Relaxed structures from a DFT study of one CO molecule in densified amorphous SiO2

They can include metastable forms, forms that only their symmetry keeps from distorting, and reference structures, such as a clean host or a free molecule. Many lattices were held, and may come from another functional. Learned potentials proposed many of the starting structures, and made any amorphous part.

A cell of the film with one added CO (1 C, 81 O and 40 Si atoms), relaxed in r2SCAN+rVV10:
122
Lattice="11.391 0.0781 -0.3964 0.078 11.807 0.0343 -0.3978 0.0346 11.3801" pbc="T T T"
Si 10.949 3.847 -0.205
Si 6.999 1.06 -0.137
Si 2.362 4.971 0.122
O 3.016 8.889 0.073
Si 4.116 0.886 0.172
O 11.245 2.317 0.266
O 7.347 2.572 0.339
Si 6.603 4.012 0.306
O 7.717 5.196 0.286
Si 10.654 10.668 0.361
Si 4.412 9.606 0.513
O 0.856 10.307 0.68
O 3.989 11.162 0.658
O 2.296 6.333 0.997
O 9.855 9.413 0.98
O 2.982 3.844 1.079
O 10.45 4.621 1.146
O 7.159 11.767 1.092
O 10.198 0.123 1.26
O 4.358 1.758 1.517
Si 10.775 1.576 1.633
O 5.601 4.084 1.578
Si 4.221 3.311 1.946
O 5.022 8.975 1.875
O 8.776 7.42 2.204
O 9.65 2.487 2.37
O 6.306 6.647 2.421
Si 9.254 8.949 2.405
Si 9.783 4.098 2.539
Si 2.319 6.783 2.556
Si 7.133 11.314 2.641
O 1.284 8.031 2.69
O 8.357 4.818 2.761
O 8.004 9.932 2.814
Si 7.824 6.333 2.934
Si 5.261 7.788 2.943
O 0.619 1.332 3.049
O 3.799 7.146 3.097
O 5.601 11.18 3.189
O 2.976 0.335 3.382
O 7.744 0.722 3.432
O 3.88 3.558 3.5
O 1.988 5.51 3.51
O 10.457 8.929 3.512
O 0.955 10.581 3.738
O 10.713 4.399 3.825
Si 1.452 0.28 3.936
Si 0.686 8.986 3.876
Si 4.28 11.351 4.106
Si 2.881 4.473 4.4
O 5.882 8.267 4.382
O 7.882 6.596 4.527
O 3.616 9.933 4.571
Si 7.999 0.741 5.016
O 1.757 3.532 5.077
O 1.514 8.455 5.186
O 9.481 0.201 5.333
O 4.549 0.355 5.43
Si 6.844 7.442 5.425
O 1.415 0.705 5.5
Si 0.218 3.845 5.474
O 3.772 5.203 5.53
O 7.707 2.172 5.715
O 7.095 11.433 5.711
O 11.036 2.564 5.754
Si 2.803 9.234 5.79
O 5.989 6.405 6.299
O 9.98 7.079 6.336
O 5.778 3.761 6.424
O 7.714 8.411 6.403
O 10.059 9.706 6.532
O 0.259 5.025 6.58
Si 4.999 5.171 6.582
O 3.936 8.337 6.563
Si 5.752 11.763 6.552
Si 0.611 1.334 6.765
Si 9.936 11.291 6.774
O 2.173 10.252 6.895
Si 6.742 2.594 6.964
Si 9.246 8.378 6.954
Si 10.522 5.764 7.104
O 5.386 10.428 7.34
O 5.926 1.264 7.435
O 9.388 4.638 7.355
O -0.146 0.117 7.531
O 2.154 6.541 7.774
Si 4.707 9.042 7.81
O 8.817 11.58 7.915
O 1.421 2.038 7.994
O 4.502 5.312 8.111
C 1.655 7.513 8.076
O 7.563 3.081 8.267
O 3.114 0.208 8.465
Si 2.48 10.555 8.462
O 11.009 6.252 8.581
O 5.782 8.181 8.624
O 9.367 8.266 8.584
Si 8.561 4.265 8.692
O 3.663 2.939 8.783
O 3.568 9.441 8.881
Si 2.667 1.686 8.972
O 7.734 5.601 9.134
Si 4.072 4.399 9.358
Si 8.42 11.255 9.444
Si 10.382 7.408 9.546
O 7.412 10.014 9.555
O 1.321 10.37 9.572
O 9.485 3.831 9.952
Si 6.397 8.851 9.979
O 7.654 0.731 10.088
O 2.884 5.146 10.178
O 9.791 10.919 10.219
O 5.327 4.194 10.345
O 2.507 1.485 10.602
Si 7.905 6.302 10.597
O 0.183 8.191 10.588
O 5.084 1.038 10.67
O 9.482 6.713 10.712
O 7.065 7.651 10.796
Si 1.173 9.438 10.907
O 5.246 9.515 10.873
O 0.499 4.522 11.047

A cell of the film with one added CO (1 C, 81 O and 40 Si atoms), relaxed in r2SCAN+rVV10:
122
Lattice="11.391 0.0781 -0.3964 0.078 11.807 0.0343 -0.3978 0.0346 11.3801" pbc="T T T"
Si 10.951 3.868 -0.197
Si 6.978 1.091 -0.109
Si 2.294 4.979 0.042
Si 4.115 0.856 0.141
O 3.018 8.892 0.121
Si 6.528 4.087 0.177
O 7.683 5.233 0.233
O 11.291 2.349 0.28
O 7.233 2.633 0.329
Si 10.669 10.703 0.374
Si 4.426 9.593 0.549
O 0.876 10.373 0.705
O 4.007 11.15 0.679
O 2.804 3.763 0.956
O 2.261 6.309 0.964
O 9.888 9.441 0.993
O 7.138 11.828 1.146
O 10.537 4.656 1.174
O 10.199 0.164 1.256
O 5.388 4.216 1.329
O 4.336 1.778 1.453
Si 10.805 1.602 1.639
Si 4.098 3.335 1.795
O 5.021 8.986 1.926
O 8.808 7.431 2.159
O 9.684 2.524 2.37
O 6.332 6.665 2.4
Si 9.266 8.958 2.398
Si 9.835 4.134 2.547
Si 2.294 6.787 2.514
O 8.409 4.865 2.704
O 1.289 8.059 2.652
Si 7.138 11.306 2.675
O 7.988 9.904 2.792
Si 7.853 6.367 2.909
O 3.795 7.098 3.033
Si 5.255 7.759 2.951
O 0.644 1.326 3.055
O 5.616 11.173 3.248
O 3.753 3.587 3.341
O 3 0.316 3.425
O 7.819 0.641 3.496
O 1.919 5.549 3.498
O 10.459 8.932 3.516
O 6.365 2.863 3.556
O 0.968 10.575 3.747
O 10.705 4.43 3.874
Si 0.689 8.981 3.864
Si 1.466 0.271 3.951
C 6.374 3.919 3.978
Si 4.296 11.336 4.169
Si 2.842 4.489 4.323
O 5.837 8.195 4.421
O 7.929 6.643 4.498
O 3.63 9.924 4.665
Si 8.012 0.684 5.084
O 1.763 3.536 5.051
O 1.507 8.415 5.164
O 9.509 0.191 5.393
O 3.836 5.169 5.393
Si 6.854 7.396 5.435
O 4.585 0.364 5.477
O 1.407 0.691 5.516
Si 0.243 3.869 5.498
O 7.694 2.108 5.796
O 11.052 2.588 5.773
Si 2.776 9.171 5.829
O 7.111 11.372 5.777
O 6.044 6.311 6.301
O 9.985 7.068 6.35
O 7.705 8.372 6.428
Si 4.975 5.13 6.537
O 5.709 3.677 6.567
O 0.362 5.066 6.587
O 3.861 8.233 6.626
O 10.046 9.701 6.593
Si 5.758 11.707 6.607
Si 0.609 1.337 6.775
Si 9.957 11.288 6.835
O 2.105 10.162 6.937
Si 6.736 2.531 7.05
Si 9.238 8.356 6.979
Si 10.647 5.815 7.134
O 5.326 10.348 7.318
O 5.956 1.181 7.533
O 9.562 4.652 7.467
O -0.121 0.119 7.571
Si 4.66 8.969 7.841
O 1.432 2.05 7.985
O 4.284 5.35 7.981
O 8.836 11.628 7.958
O 7.628 3.082 8.269
O 3.108 0.188 8.41
Si 2.471 10.536 8.474
O 9.363 8.244 8.61
Si 8.605 4.275 8.709
O 5.769 8.152 8.658
O 3.663 2.924 8.79
Si 2.674 1.663 8.948
O -0.177 6.332 8.932
O 3.541 9.41 8.916
O 7.764 5.622 9.091
Si 4.024 4.429 9.272
Si 10.441 7.43 9.546
O 7.365 10.074 9.53
Si 8.414 11.29 9.477
O 1.328 10.382 9.602
O 9.415 3.816 10.036
Si 6.411 8.866 9.98
O 5.375 4.287 10.142
O 2.865 5.162 10.139
O 7.682 0.766 10.158
O 9.784 10.915 10.233
O 5.087 0.994 10.645
O 2.5 1.418 10.564
Si 7.943 6.318 10.558
O 0.178 8.25 10.64
O 9.543 6.657 10.67
O 7.171 7.705 10.769
O 0.428 4.574 10.931
O 5.258 9.476 10.911
Si 1.188 9.474 10.954

A cell of the film with one added CO (1 C, 81 O and 40 Si atoms), relaxed in r2SCAN+rVV10:
122
Lattice="11.391 0.0781 -0.3964 0.078 11.807 0.0343 -0.3978 0.0346 11.3801" pbc="T T T"
Si 7.029 1.068 -0.151
Si 10.909 4 -0.105
Si 4.155 0.885 0.14
Si 2.354 4.994 0.113
O 3.006 8.922 0.124
Si 6.595 4.044 0.236
O 7.704 5.236 0.249
O 11.252 2.476 0.35
O 7.343 2.601 0.284
Si 10.64 10.696 0.368
Si 4.423 9.609 0.532
O 4.024 11.171 0.648
O 0.849 10.379 0.688
O 2.941 3.823 1.043
O 2.386 6.354 0.992
O 9.883 9.457 1.055
O 7.164 11.803 1.109
O 10.163 0.219 1.161
O 10.456 4.743 1.271
O 4.383 1.767 1.479
O 5.568 4.118 1.489
Si 10.765 1.633 1.642
Si 4.211 3.319 1.887
O 5.027 8.985 1.897
O 8.725 7.447 2.198
O 9.662 2.533 2.423
O 6.262 6.646 2.45
Si 9.234 8.962 2.443
Si 9.767 4.144 2.622
Si 2.321 6.79 2.553
O 1.239 7.999 2.677
Si 7.119 11.338 2.658
O 8.314 4.829 2.775
O 8 9.964 2.844
Si 7.791 6.349 2.937
O 0.618 1.295 3.02
Si 5.24 7.805 2.979
O 3.764 7.201 3.153
O 5.594 11.171 3.211
O 2.984 0.28 3.344
O 3.888 3.55 3.446
O 7.702 0.754 3.46
O 1.988 5.491 3.467
O 10.428 8.892 3.556
O 0.931 10.542 3.691
Si 1.455 0.231 3.88
O 10.663 4.441 3.934
Si 0.654 8.951 3.871
Si 4.274 11.331 4.13
Si 2.882 4.451 4.35
O 5.876 8.274 4.416
O 7.88 6.609 4.528
O 3.606 9.921 4.625
Si 7.967 0.739 5.043
O 1.755 3.508 5.019
O 1.482 8.431 5.18
O 9.453 0.186 5.315
O 4.54 0.359 5.444
O 1.446 0.659 5.44
Si 6.839 7.428 5.442
Si 0.247 3.843 5.508
O 3.779 5.173 5.475
O 7.076 11.418 5.739
O 7.686 2.164 5.758
O 11.077 2.54 5.754
Si 2.77 9.184 5.809
O 5.981 6.374 6.292
O 9.994 7.019 6.343
O 7.72 8.371 6.433
O 5.745 3.74 6.51
O 10.06 9.659 6.47
O 0.381 5.011 6.628
Si 4.964 5.16 6.571
O 3.861 8.24 6.587
Si 5.726 11.731 6.578
Si 0.65 1.278 6.704
Si 9.945 11.241 6.725
Si 9.266 8.333 6.939
O 2.142 10.194 6.925
Si 6.734 2.578 7.02
Si 10.653 5.778 7.151
O 5.318 10.361 7.298
O -0.106 0.035 7.427
O 5.934 1.224 7.479
O 9.558 4.63 7.494
Si 4.658 8.968 7.807
O 1.506 1.956 7.913
O 8.859 11.523 7.9
O 4.357 5.358 8.055
O 7.603 3.102 8.281
O 3.177 0.15 8.47
Si 2.492 10.52 8.475
O 5.751 8.129 8.623
O 9.412 8.269 8.57
O 3.694 2.929 8.737
Si 8.584 4.295 8.734
Si 2.735 1.648 8.928
O 10.319 1.875 8.909
O -0.183 6.305 8.95
O 3.534 9.366 8.895
O 7.727 5.646 9.082
Si 4.04 4.408 9.313
Si 8.405 11.212 9.416
Si 10.447 7.439 9.536
O 7.332 10.028 9.466
O 1.326 10.367 9.578
C -0.314 1.181 9.892
Si 6.377 8.839 9.952
O 7.694 0.707 10.09
O 9.384 3.974 10.114
O 2.84 5.115 10.144
O 9.734 10.797 10.223
O 5.333 4.241 10.262
O 5.123 1.022 10.637
O 2.564 1.489 10.559
Si 7.928 6.325 10.555
O 0.191 8.239 10.641
O 9.52 6.706 10.662
O 7.126 7.694 10.77
Si 1.177 9.484 10.945
O 5.238 9.479 10.877
O 0.445 4.65 11.087

A cell of the film with one added CO (1 C, 81 O and 40 Si atoms), relaxed in r2SCAN+rVV10:
122
Lattice="11.391 0.0781 -0.3964 0.078 11.807 0.0343 -0.3978 0.0346 11.3801" pbc="T T T"
Si 10.85 3.796 -0.189
Si 7.017 1.113 -0.088
Si 2.265 4.823 0.116
Si 4.154 0.912 0.156
Si 6.56 4.073 0.236
O 7.668 5.268 0.23
O 3.031 8.961 0.168
O 11.146 2.266 0.283
O 7.299 2.633 0.412
Si 10.636 10.666 0.4
Si 4.463 9.655 0.557
O 0.848 10.357 0.733
O 4.031 11.204 0.684
O 2.262 6.25 0.907
O 9.858 9.379 0.979
O 7.153 11.788 1.117
O 2.804 3.746 1.177
O 10.4 4.583 1.168
O 10.152 0.086 1.336
O 5.452 4.198 1.417
O 4.391 1.791 1.497
Si 10.749 1.542 1.681
Si 4.172 3.334 1.918
O 5.082 9.007 1.906
O 8.798 7.387 2.25
O 6.323 6.641 2.433
Si 9.265 8.924 2.414
O 9.663 2.462 2.46
Si 2.311 6.757 2.458
Si 9.763 4.08 2.58
O 1.282 8.011 2.62
Si 7.137 11.292 2.657
O 8.322 4.785 2.761
O 8.009 9.906 2.811
Si 5.267 7.772 2.936
O 0.64 1.288 3.035
Si 7.823 6.309 2.963
O 3.795 7.135 2.972
O 5.616 11.154 3.235
O 3.003 0.303 3.401
O 7.756 0.691 3.446
O 1.985 5.507 3.442
O 3.931 3.593 3.488
O 10.483 8.918 3.503
O 0.997 10.543 3.749
Si 0.714 8.946 3.842
Si 1.473 0.25 3.939
O 10.693 4.44 3.854
Si 4.297 11.332 4.155
Si 2.885 4.494 4.349
O 5.842 8.201 4.416
O 7.856 6.54 4.563
O 3.632 9.929 4.674
Si 7.989 0.747 5.028
O 1.767 3.539 5.019
O 1.542 8.375 5.135
O 9.488 0.27 5.366
O 4.585 0.381 5.446
O 1.424 0.694 5.502
Si 0.249 3.884 5.471
O 3.749 5.264 5.473
Si 6.825 7.395 5.462
O 7.632 2.193 5.662
O 11.069 2.604 5.756
Si 2.779 9.16 5.827
O 7.124 11.419 5.754
O 10.037 7.119 6.339
O 5.678 3.742 6.438
O 5.972 6.377 6.367
O 7.716 8.365 6.425
O 0.367 5.081 6.561
Si 4.925 5.171 6.577
O 3.886 8.263 6.641
O 9.997 9.757 6.566
Si 5.767 11.751 6.578
Si 0.627 1.354 6.758
Si 9.937 11.345 6.8
Si 6.703 2.607 6.939
O 2.062 10.119 6.938
Si 9.252 8.383 6.971
Si 10.668 5.845 7.119
O 5.34 10.401 7.311
O 9.55 4.715 7.447
O -0.117 0.133 7.532
O 5.962 1.249 7.466
Si 4.681 9.024 7.844
O 1.435 2.064 7.987
O 8.86 11.708 7.958
O 4.305 5.284 8.069
O 7.592 3.158 8.163
O 3.064 0.162 8.396
Si 2.434 10.513 8.469
O 9.408 8.261 8.601
O 3.774 2.8 8.669
Si 8.576 4.316 8.669
O 5.808 8.226 8.659
Si 2.687 1.642 8.924
O -0.149 6.324 8.933
O 3.556 9.451 8.916
O 7.737 5.655 9.09
Si 4.053 4.263 9.29
Si 10.466 7.426 9.546
O 7.396 10.14 9.508
Si 8.443 11.355 9.473
O 1.307 10.366 9.613
O 9.371 3.804 9.988
Si 6.453 8.937 9.983
O 7.715 0.828 10.162
O 5.376 4.153 10.204
O 2.796 4.785 10.172
C 3.906 7.043 10.324
O 9.787 10.944 10.258
O 2.552 1.482 10.56
Si 7.941 6.349 10.555
O 5.125 1.053 10.662
O 9.553 6.646 10.654
O 0.203 8.232 10.663
O 7.225 7.772 10.76
O 5.292 9.568 10.9
O 0.392 4.449 11.023
Si 1.184 9.48 10.981
O 4.581 6.787 11.21

A cell of the film with one added CO (1 C, 81 O and 40 Si atoms), relaxed in r2SCAN+rVV10:
122
Lattice="11.391 0.0781 -0.3964 0.078 11.807 0.0343 -0.3978 0.0346 11.3801" pbc="T T T"
Si 11.067 3.851 -0.169
Si 7.002 1.045 -0.136
Si 2.396 4.99 0.091
Si 4.141 0.875 0.158
Si 6.635 4.01 0.233
O 7.769 5.171 0.226
O 3.012 8.907 0.157
O 7.358 2.562 0.3
Si 10.671 10.76 0.362
Si 4.439 9.586 0.552
O 4.046 11.151 0.645
O 0.028 2.275 0.75
O 0.878 10.416 0.728
O 3.014 3.849 1.035
O 2.262 6.321 1.001
O 9.883 9.523 1.006
O 7.108 11.788 1.13
O 10.17 0.23 1.217
O 10.667 4.695 1.171
O 4.382 1.751 1.499
O 5.622 4.098 1.497
Si 10.81 1.632 1.672
Si 4.257 3.313 1.896
O 5.024 9.001 1.942
O 8.761 7.528 2.029
O 9.694 2.602 2.348
O 6.315 6.68 2.408
Si 9.247 9.02 2.391
Si 9.919 4.207 2.527
Si 2.306 6.755 2.564
O 8.52 4.996 2.652
O 1.259 7.991 2.725
Si 7.078 11.322 2.674
Si 7.873 6.461 2.835
O 7.981 9.959 2.836
Si 5.248 7.782 2.976
O 0.582 1.301 3.146
O 3.791 7.13 3.077
O 5.56 11.162 3.251
O 2.959 0.29 3.443
O 3.924 3.533 3.45
O 7.684 0.71 3.5
O 2.025 5.472 3.519
O 10.42 8.909 3.524
O 10.811 4.45 3.849
O 0.934 10.542 3.771
Si 0.651 8.949 3.904
Si 1.433 0.236 3.992
Si 4.254 11.316 4.194
Si 2.943 4.429 4.378
O 7.979 6.837 4.404
O 5.814 8.221 4.452
C 7.386 4.201 4.689
O 3.588 9.903 4.695
Si 7.94 0.593 5.081
O 1.831 3.486 5.075
O 1.451 8.413 5.227
O 8.343 4.33 5.294
Si 6.878 7.433 5.421
O 9.52 11.881 5.365
O 4.547 0.336 5.508
Si 0.307 3.859 5.492
O 3.88 5.127 5.488
O 1.407 0.648 5.559
O 11.075 2.586 5.753
O 7.039 11.273 5.758
O 7.631 1.96 5.864
Si 2.737 9.159 5.869
O 6.127 6.256 6.237
O 9.944 6.955 6.4
O 7.718 8.361 6.466
O 0.425 5.055 6.586
Si 5.051 5.102 6.596
O 10.097 9.621 6.559
Si 5.721 11.654 6.629
O 5.749 3.632 6.678
O 3.809 8.196 6.657
Si 0.591 1.32 6.792
Si 9.934 11.208 6.784
Si 9.262 8.298 6.987
O 2.105 10.169 6.983
Si 6.741 2.443 7.135
Si 10.724 5.764 7.181
O 5.286 10.298 7.341
O -0.194 0.114 7.545
O 5.933 1.101 7.594
O 9.755 4.539 7.607
Si 4.619 8.925 7.869
O 8.799 11.496 7.909
O 1.404 2.007 8.025
O 4.428 5.372 8.064
O 7.722 2.979 8.297
O 3.127 0.196 8.461
Si 2.483 10.546 8.515
O 9.405 8.231 8.617
O 5.735 8.092 8.657
O 3.63 2.966 8.79
Si 8.703 4.168 8.759
O -0.08 6.366 8.936
Si 2.673 1.679 8.977
O 3.524 9.393 8.958
O 7.83 5.514 9.082
Si 4.079 4.434 9.326
Si 8.415 11.2 9.446
O 7.385 9.975 9.538
Si 10.492 7.43 9.55
O 1.333 10.415 9.637
Si 6.408 8.783 9.975
O 7.661 0.671 10.111
O 9.492 3.745 10.11
O 2.946 5.22 10.179
O 9.806 10.91 10.207
O 5.379 4.2 10.254
Si 7.999 6.249 10.53
O 5.098 1.034 10.641
O 2.521 1.463 10.601
O 9.591 6.62 10.644
O 7.175 7.605 10.723
O 0.184 8.276 10.677
O 0.564 4.507 10.946
O 5.272 9.399 10.925
Si 1.19 9.503 10.986

A cell of the film with one added CO (1 C, 81 O and 40 Si atoms), relaxed in r2SCAN+rVV10:
122
Lattice="11.391 0.0781 -0.3964 0.078 11.807 0.0343 -0.3978 0.0346 11.3801" pbc="T T T"
Si 7.001 1.094 -0.207
Si 10.907 4.032 -0.138
Si 4.123 0.909 0.079
Si 2.341 5.047 0.063
O 2.977 8.956 0.067
O 7.323 2.628 0.216
Si 6.578 4.072 0.184
O 7.689 5.262 0.202
Si 10.612 10.726 0.321
O 11.293 2.54 0.364
Si 4.398 9.629 0.478
O 0.823 10.422 0.631
O 4.012 11.194 0.587
O 2.379 6.402 0.95
O 2.935 3.869 0.977
O 9.882 9.489 1.041
O 10.137 0.268 1.084
O 7.127 11.83 1.055
O 10.399 4.788 1.211
O 4.343 1.792 1.419
O 5.559 4.131 1.445
Si 10.742 1.668 1.604
Si 4.191 3.346 1.831
O 4.991 9.007 1.85
O 8.684 7.474 2.136
O 9.621 2.565 2.366
O 6.221 6.671 2.412
Si 9.202 8.982 2.406
Si 2.293 6.824 2.513
Si 9.728 4.177 2.565
O 1.198 8.021 2.639
Si 7.084 11.36 2.603
O 8.275 4.857 2.735
O 7.964 9.986 2.791
Si 7.755 6.379 2.887
Si 5.206 7.837 2.94
O 0.562 1.303 3.013
O 3.727 7.244 3.129
O 5.559 11.19 3.156
O 2.942 0.283 3.284
O 7.67 0.773 3.407
O 3.865 3.574 3.389
O 1.966 5.513 3.412
O 10.384 8.896 3.533
O 0.884 10.555 3.671
Si 1.421 0.24 3.847
Si 0.609 8.963 3.84
O 10.64 4.474 3.867
Si 4.238 11.346 4.075
Si 2.863 4.475 4.294
O 5.849 8.311 4.373
O 7.859 6.654 4.475
O 3.57 9.938 4.581
Si 7.938 0.759 4.99
O 1.734 3.534 4.961
O 1.446 8.439 5.143
O 9.424 0.206 5.264
O 4.51 0.381 5.384
O 1.446 0.681 5.403
Si 0.224 3.873 5.44
O 3.761 5.196 5.42
Si 6.816 7.463 5.395
O 7.657 2.186 5.7
O 11.056 2.565 5.676
O 7.049 11.44 5.692
Si 2.733 9.199 5.764
O 5.961 6.401 6.238
O 9.973 7.049 6.286
O 7.698 8.402 6.388
O 10.042 9.688 6.43
O 5.727 3.768 6.464
Si 4.945 5.187 6.518
O 3.82 8.257 6.546
Si 5.693 11.755 6.521
Si 0.63 1.315 6.646
O 0.357 5.039 6.562
Si 9.925 11.271 6.676
Si 9.245 8.359 6.889
O 2.103 10.211 6.877
Si 6.713 2.599 6.967
Si 10.634 5.807 7.09
O 5.283 10.38 7.234
O -0.127 0.071 7.369
O 5.902 1.249 7.422
O 9.542 4.658 7.434
Si 4.622 8.993 7.757
O 1.474 2.003 7.858
O 8.851 11.56 7.862
O 4.336 5.387 8
O 7.59 3.112 8.227
O 3.147 0.192 8.391
Si 2.463 10.561 8.419
O 9.386 8.287 8.519
O 5.712 8.146 8.568
O 3.662 2.966 8.705
Si 8.588 4.292 8.68
C 10.443 1.87 8.792
O 3.509 9.412 8.849
Si 2.701 1.683 8.871
O -0.195 6.333 8.887
O 7.729 5.637 9.043
Si 4.015 4.45 9.266
O 7.281 10.057 9.384
Si 8.376 11.223 9.368
Si 10.433 7.462 9.479
O 1.302 10.425 9.532
O 10.99 1.241 9.565
Si 6.351 8.855 9.89
O 7.671 0.723 10.04
O 9.404 3.941 10.052
O 2.818 5.172 10.089
O 5.306 4.284 10.218
O 9.68 10.768 10.186
O 2.518 1.492 10.498
Si 7.921 6.342 10.503
O 5.093 1.058 10.579
O 9.514 6.718 10.606
O 0.173 8.275 10.576
O 7.126 7.718 10.695
O 5.219 9.48 10.834
Si 1.151 9.525 10.889
O 0.427 4.709 11.05

A cell of the film with one added CO (1 C, 81 O and 40 Si atoms), relaxed in r2SCAN+rVV10:
122
Lattice="11.6422 0.1301 0.0149 0.13 11.452 -0.1312 0.0149 -0.1336 11.8548" pbc="T T T"
O 8.402 1.815 0.01
Si 2.757 4.29 -0.013
Si 9.216 5.999 0.12
O 0.278 7.15 0.188
Si 2.803 1.469 0.293
Si 11.322 3.619 0.279
O 7.649 5.667 0.33
O 10.3 11.389 0.456
O 4.067 0.516 0.601
O 3.14 5.703 0.692
O 3.204 2.961 0.822
Si 5.688 11.437 0.758
Si 6.72 4.499 0.99
Si 3.61 7.238 0.953
O 1.518 0.915 1.091
O 5.222 7.377 1.08
Si 6.335 8.536 1.307
Si 7.852 1.884 1.528
O 9.696 6.785 1.463
O 5.641 10.006 1.552
O 6.461 1.069 1.683
Si 11.284 7.048 1.688
O 7.683 3.456 1.779
O 11.24 3.292 1.869
Si 10.111 11.479 2.053
O 5.723 4.873 2.227
O 0.315 5.604 2.317
O 2.98 7.809 2.337
O 2.317 10.333 2.401
Si 1.342 0.238 2.531
O 9.021 1.31 2.487
O 7.217 8.078 2.581
O 9.385 10.219 2.747
O 11.569 11.515 2.719
O 11.502 8.199 2.784
Si 11.405 4.404 3.05
Si 2.793 9.093 3.312
O 1.836 1.278 3.668
Si 5.895 4.374 3.777
O 10.007 4.631 3.819
O 5.778 2.767 4.036
O 0.969 3.796 3.996
Si 7.63 7.936 4.142
O 4.149 9.561 4.06
O 7.36 4.767 4.312
O 8.835 6.873 4.386
Si 0.158 8.236 4.365
O 1.678 8.785 4.449
Si 9.383 10.177 4.381
O 11.017 2.067 4.572
Si 0.956 2.297 4.574
O 4.707 5.078 4.605
Si 8.831 5.276 4.709
O 8.062 9.363 4.761
O 5.419 0.28 4.899
O 10.709 9.422 4.927
O 9.149 0.223 5.104
O 6.407 7.488 5.072
Si 5.454 1.851 5.326
O 0.086 6.882 5.275
Si 4.553 10.551 5.277
O 2.304 5.527 5.593
Si 10.221 1.263 5.712
Si 3.868 5.728 5.803
O 4.023 2.274 5.945
O 4.042 7.344 5.889
O 3.238 11.285 5.902
O 1.527 2.172 6.062
O 9.047 4.888 6.278
Si 5.473 7.993 6.281
Si 1.058 6.179 6.383
O 5.315 9.603 6.373
O 11.368 0.426 6.474
Si 2.839 1.363 6.549
O 6.452 2.084 6.563
O 9.505 2.309 6.691
O 0.384 4.932 7.142
O 4.388 5.176 7.253
O 8.754 7.885 7.282
Si 9.143 3.717 7.405
O 1.54 7.238 7.511
C 9.735 7.434 7.629
O 0.609 9.634 7.606
O 5.936 7.279 7.68
Si 11.389 11.105 7.744
O 9.794 10.68 7.804
O 2.729 1.3 8.144
Si 6.776 2.182 8.143
O 7.786 3.443 8.232
Si 5.047 6.114 8.413
O 7.419 0.741 8.506
Si 1.257 8.48 8.501
O 10.184 4.073 8.579
Si 0.096 4.369 8.631
Si 8.622 11.09 8.856
O 0.329 0.481 8.984
O 0.984 3.076 9.01
Si 1.54 1.562 9.212
O 5.569 2.549 9.191
O 2.627 9.041 9.181
O 3.925 6.835 9.322
O 5.847 5.152 9.43
O 7.793 9.787 9.393
O 0.303 5.539 9.733
O 0.188 8.118 9.676
O 9.481 0.311 10.048
Si 3.775 8.278 10.033
O 5.212 9.037 10
Si 5.24 3.826 10.158
O 3.636 4.034 10.441
Si 11.347 6.961 10.53
Si 6.659 9.563 10.533
O 2.308 1.369 10.62
O 9.716 6.786 10.704
O 6.421 11.032 11.183
O 10.999 2.116 11.325
Si 9.814 1.01 11.414
O 3.223 8.047 11.542
O 5.942 3.671 11.618
O 1.151 3.961 11.716
O 7.168 8.573 11.745
O 10.13 4.518 11.814

A cell of the film with one added CO (1 C, 81 O and 40 Si atoms), relaxed in r2SCAN+rVV10:
122
Lattice="11.6422 0.1301 0.0149 0.13 11.452 -0.1312 0.0149 -0.1336 11.8548" pbc="T T T"
O 8.394 1.856 0.017
Si 2.771 4.308 -0.016
O 10.121 4.645 -0.015
Si 9.212 5.989 0.114
O 0.272 7.1 0.139
C 0.813 9.835 0.135
Si 2.818 1.5 0.307
Si 11.335 3.617 0.295
O 7.646 5.663 0.336
O 10.252 11.427 0.484
O 4.062 0.516 0.594
O 3.137 5.72 0.699
Si 5.685 11.439 0.744
O 3.253 2.989 0.813
Si 3.617 7.255 0.938
Si 6.713 4.503 1
O 5.226 7.382 1.089
O 1.545 1.012 1.163
Si 6.341 8.543 1.301
O 9.693 6.81 1.435
Si 7.841 1.896 1.538
O 5.641 10.01 1.544
O 6.454 1.072 1.67
Si 11.286 7.05 1.655
O 7.668 3.465 1.803
O 11.255 3.287 1.886
Si 10.105 11.51 2.083
O 5.719 4.882 2.236
O 0.302 5.602 2.293
O 2.966 7.877 2.288
O 8.995 1.326 2.516
O 2.356 10.429 2.479
Si 1.35 0.315 2.589
O 7.235 8.096 2.57
O 11.512 8.193 2.757
O 9.406 10.226 2.759
O 11.44 0.127 2.866
Si 11.39 4.418 3.055
Si 2.798 9.125 3.312
O 1.83 1.345 3.736
Si 5.895 4.369 3.781
O 9.982 4.645 3.801
O 5.773 2.761 4.041
O 0.936 3.846 4.042
Si 7.625 7.942 4.137
O 4.162 9.539 4.079
O 7.351 4.762 4.336
Si 0.168 8.213 4.338
O 8.818 6.875 4.405
O 1.683 8.774 4.433
Si 9.401 10.162 4.391
O 11.001 2.109 4.612
Si 0.937 2.353 4.635
O 4.704 5.077 4.597
Si 8.823 5.278 4.723
O 8.074 9.356 4.775
O 5.413 0.274 4.911
O 10.725 9.395 4.922
O 6.375 7.511 5.037
O 9.161 0.21 5.106
O 0.107 6.839 5.22
Si 5.444 1.846 5.332
Si 4.546 10.545 5.29
O 2.329 5.465 5.631
Si 10.213 1.261 5.724
Si 3.89 5.7 5.823
O 4.01 2.271 5.944
O 4.04 7.318 5.931
O 3.223 11.285 5.895
O 1.516 2.203 6.12
O 9.059 4.881 6.287
Si 1.056 6.139 6.347
Si 5.471 7.989 6.28
O 5.299 9.597 6.394
O 11.372 0.422 6.464
Si 2.831 1.361 6.561
O 6.436 2.076 6.574
O 9.47 2.284 6.705
O 0.338 4.922 7.118
O 4.466 5.137 7.247
Si 9.133 3.704 7.408
O 1.516 7.219 7.457
O 0.626 9.645 7.602
O 5.997 7.263 7.655
Si 11.397 11.108 7.74
O 9.803 10.684 7.81
O 2.748 1.267 8.158
Si 6.77 2.182 8.151
O 7.772 3.449 8.232
Si 5.115 6.094 8.397
O 7.425 0.746 8.516
Si 1.246 8.45 8.458
O 10.189 4.02 8.58
Si 0.096 4.331 8.606
Si 8.628 11.091 8.859
O 0.321 0.504 8.969
O 1.018 3.069 8.988
O 2.632 8.971 9.126
Si 1.552 1.553 9.216
O 5.566 2.548 9.203
O 3.971 6.81 9.282
O 5.893 5.147 9.444
O 7.798 9.783 9.379
O 0.134 8.044 9.583
O 0.302 5.492 9.712
Si 3.796 8.25 9.984
O 5.218 9.035 9.959
O 9.475 0.308 10.067
Si 5.252 3.833 10.165
O 3.648 4.066 10.435
Si 11.325 6.91 10.488
Si 6.658 9.561 10.513
O 2.3 1.384 10.64
O 9.699 6.742 10.67
O 1.16 10.233 11.042
O 6.413 11.028 11.168
O 11.003 2.119 11.335
Si 9.796 1.036 11.421
O 3.25 8.029 11.497
O 5.941 3.669 11.629
O 1.166 3.954 11.725
O 7.16 8.572 11.73
